Al5P3Se3 (Pmm2)

This crystal was modelled from Ga5P3Se3 (Pmm2; itself a constructed crystal) by replacing Ga by Al.

Our DFT code relaxed the cell in HSE06, with our DFT code's soft PAW datasets, plane waves to 420 eV, Gaussian smearing of 0.02 eV, and energies, forces and stresses corrected to twice the k-points along each axis by r2SCAN's change. A copy was also relaxed with r2SCAN (our DFT code), the machine-learned potential MACE-MPA-0 and rSCAN (GPAW).

Computing times, on virtual CPUs of a shared AMD EPYC server
Method | k-points | One run
HSE06 (our DFT code) | 6×2×4 | 84 s on 2 CPUs
r2SCAN (our DFT code) | 7×3×5 | 64 s on 1 CPU
rSCAN (GPAW) | 7×3×5 | not given
SCAN+rVV10 (VASP) | 7×3×5 | not given
HSEsol (our DFT code) | 4×2×3 | 77 s on 1 CPU
MACE-MPA-0 | n/a | under 1 s on 1 CPU
One run is the wall time to compute the 11-atom cell from scratch, at fixed geometry with those k-points, plus any analysis of its bands, orbitals and charges, which differs between methods. Semilocal runs correct the energies, forces and stresses of HSE06 (our DFT code) and HSEsol (our DFT code) for a coarse k-mesh, and a single run's time leaves them out.

The formation energy's elemental references include orthorhombic P.

The crystal is orthorhombic (Pmm2). Its primitive cell in fractional coordinates:
a, b, c = 3.863, 11.593, 5.534 Å; α, β, γ = 90°, 90°, 90°
P 0.5 0 0.7513
P 0 0.1678 0.2494
P 0 0.8322 0.2494
Al 0 0 0.0013
Al 0 0.3376 0.0058
Al 0 0.6624 0.0058
Al 0.5 0.164 0.4977
Al 0.5 0.836 0.4977
Se 0 0.5 0.2513
Se 0.5 0.3385 0.7354
Se 0.5 0.6615 0.7354

Property | HSE06 | r2SCAN | MACE-MPA-0 | rSCAN
Band gap (eV) | 1.66 | 1.25 | n/a | 1.23
Formation energy (eV/atom) | −0.846 | −0.862 | −0.719 | −0.881
Volume per atom (Å³) | 22.53 | 22.54 | 22.83 | 22.46
Bulk modulus (GPa) | n/a | n/a | 58 | n/a
Harmonic-mean electron mass (m_e) | n/a | 0.379 | n/a | n/a
Harmonic-mean hole mass (m_e) | n/a | 0.84 | n/a | n/a

LDA in the program GPAW disagrees on the band gap, giving 0.76 eV. PBEsol in our DFT code disagrees on the band gap, giving 0.80 eV.

At 0 K, HSE06 finds no imaginary vibration at the zone centre.